Relaxed structures: P63/m Nb3Se4(11-20) on P63/mmc InGaO3(0001)

1 cell of Nb3Se4(11-20) on 6 of InGaO3(0001), with [0001] along [2-1-10]; the film is strained by −1.0% and −4.3% in the plane and +2.4% along its normal. The learned potential PET-MAD placed the film on the substrate, for up to three pairs of terminations. DFT then relaxed up to 6 Å on each side of the interface, with the rest of the substrate held and the rest of the film rigid, and the same atoms of each slab alone.

The interface (18 Ga, 18 In, 18 Nb, 54 O and 24 Se atoms), relaxed in r2SCAN+rVV10:
132
Lattice="-1.6608 2.8765 0 -14.9468 -8.6296 0 0 0 48" pbc="T T F"
O -13.682 -5.986 6.661
O -8.7 -3.109 6.661
O -3.718 -0.233 6.661
Ga -14.574 -4.582 7.362
Ga -9.592 -1.706 7.362
Ga -4.609 1.171 7.362
O -13.243 -7.645 9.143
O -8.26 -4.769 9.143
O -3.278 -1.892 9.143
O -11.667 -4.818 9.226
O -6.685 -1.941 9.226
O -1.703 0.936 9.226
In -10.007 -5.777 10.181
In -5.025 -2.9 10.181
In -0.042 -0.024 10.181
In -13.256 -5.734 10.338
In -8.274 -2.858 10.338
In -3.291 0.018 10.338
O -14.937 -6.705 11.268
O -11.636 -6.716 11.345
O -9.954 -3.828 11.268
O -6.654 -3.84 11.345
O -4.972 -0.952 11.268
O -1.672 -0.963 11.345
Ga -14.947 -6.712 13.262
Ga -11.625 -6.712 13.262
O -13.286 -5.753 13.262
O -9.964 -5.753 13.262
Ga -9.964 -3.835 13.262
Ga -6.643 -3.835 13.262
O -8.304 -2.876 13.262
O -4.982 -2.877 13.262
Ga -4.982 -0.959 13.262
Ga -1.661 -0.959 13.262
O -3.321 0 13.262
O 0 0 13.262
O -14.947 -6.712 15.217
O -11.625 -6.712 15.217
O -9.964 -3.835 15.217
O -6.643 -3.835 15.217
O -4.982 -0.959 15.217
O -1.661 -0.959 15.217
In -13.286 -5.753 16.269
In -9.964 -5.753 16.269
In -8.304 -2.876 16.269
In -4.982 -2.877 16.269
In -3.321 0 16.269
In 0 0 16.269
O -13.286 -7.671 17.32
O -11.625 -4.794 17.32
O -8.304 -4.794 17.32
O -6.643 -1.918 17.32
O -3.321 -1.918 17.32
O -1.661 0.959 17.32
Ga -13.286 -7.671 19.276
O -13.286 -5.753 19.276
O -9.964 -5.753 19.276
Ga -11.625 -4.794 19.276
Ga -8.304 -4.794 19.276
O -8.304 -2.876 19.276
O -4.982 -2.877 19.276
Ga -6.643 -1.918 19.276
Ga -3.321 -1.918 19.276
O -3.321 0 19.276
O 0 0 19.276
Ga -1.661 0.959 19.276
O -11.687 -4.89 21.168
O -8.296 -4.764 21.214
O -6.629 -1.881 21.229
O -1.609 0.994 21.216
O -14.94 -4.815 21.299
O -3.363 -1.919 21.251
In -11.612 -2.875 22.012
In -13.304 -5.83 22.288
In -5.029 -2.864 22.315
In -3.311 0.026 22.316
In -0.077 -0.04 22.337
In -8.283 -2.829 22.379
O -10.155 -3.897 23.236
O -6.681 -3.818 23.313
O -1.685 -0.955 23.322
O -14.955 -6.706 23.445
O -12.929 -4.112 23.447
O -4.981 -0.89 23.452
Ga -11.409 -4.176 24.621
Ga -14.825 -6.547 25.321
Ga -4.795 -0.727 25.307
O -10.404 -5.517 25.494
O -5.19 -2.775 25.481
O -13.489 -7.692 25.755
Se -8.86 -2.867 25.926
Nb -6.391 -3.395 26.701
Se -1.831 1.144 26.816
Nb -9.471 -5.098 27.39
Nb -3.856 -0.018 27.872
Se -11.955 -4.624 28.034
Se -6.177 -1.35 28.252
Nb -1.168 -0.377 28.793
Se -13.762 -7.628 29.067
Se -7.787 -4.163 29.117
Nb -10.232 -3.656 29.721
Se -3.196 -1.547 29.841
Nb -13.311 -5.448 30.343
Se -1.682 1.256 30.964
Se -10.78 -5.902 31.052
Nb -14.095 -7.827 31.676
Se -9.172 -3.036 32.139
Nb -2.17 -0.932 32.444
Se -13.639 -5.651 32.962
Nb -11.26 -4.281 33.119
Se -4.584 -0.413 33.099
Nb -8.663 -4.658 34.072
Se -0.397 0.1 34.091
Se -6.283 -3.288 34.233
Nb -2.811 0.621 34.747
Se -10.75 -5.908 35.053
Nb -5.838 -1.114 35.508
Se -9.185 -3.052 36.209
Se -3.265 -1.554 36.212
Nb -6.605 -3.479 36.854
Se -1.458 1.407 37.129
Nb -9.844 -5.354 37.502
Se -12.381 -4.905 37.986
Se -6.138 -1.29 38.124
Nb -3.53 0.208 38.229
Nb -0.842 -0.154 39.027
Se -8.207 -4.403 39.329
Nb -10.704 -3.925 39.739
Se -2.826 -1.302 40.166
Nb -13.391 -5.478 40.251
Se -14.167 -7.845 40.863
Se -11.144 -6.1 41.399

The strained slab of P63/m Nb3Se4(11-20) alone (18 Nb and 24 Se atoms), relaxed in r2SCAN+rVV10:
42
Lattice="-1.6608 2.8765 0 -14.9468 -8.6296 0 0 0 28.8" pbc="T T F"
Se -8.865 -2.885 6.551
Se -5.818 -1.126 7.261
Nb -6.644 -3.52 7.691
Se -2.088 1.026 7.711
Nb -9.284 -5.047 8.27
Se -11.778 -4.57 8.644
Nb -4.01 -0.083 8.878
Nb -1.363 -0.474 9.699
Se -13.801 -7.657 9.853
Se -7.58 -4.059 9.987
Nb -10.11 -3.603 10.456
Se -3.426 -1.663 10.799
Nb -13.34 -5.474 11.139
Se -10.771 -5.908 11.788
Se -1.729 1.233 11.789
Nb -14.113 -7.839 12.467
Se -9.2 -3.053 12.94
Nb -2.197 -0.95 13.245
Se -13.666 -5.669 13.763
Nb -11.288 -4.298 13.92
Se -4.612 -0.43 13.9
Nb -8.69 -4.675 14.873
Se -0.424 0.083 14.892
Se -6.31 -3.306 15.034
Nb -2.839 0.604 15.548
Se -10.777 -5.925 15.854
Nb -5.866 -1.132 16.309
Se -9.213 -3.07 17.01
Se -3.293 -1.572 17.014
Nb -6.632 -3.496 17.656
Se -1.485 1.39 17.931
Nb -9.871 -5.372 18.303
Se -12.408 -4.922 18.787
Se -6.166 -1.307 18.925
Nb -3.557 0.19 19.03
Nb -0.869 -0.172 19.828
Se -8.234 -4.42 20.13
Nb -10.731 -3.943 20.54
Se -2.853 -1.32 20.967
Nb -13.419 -5.495 21.052
Se -14.194 -7.863 21.664
Se -11.171 -6.118 22.2
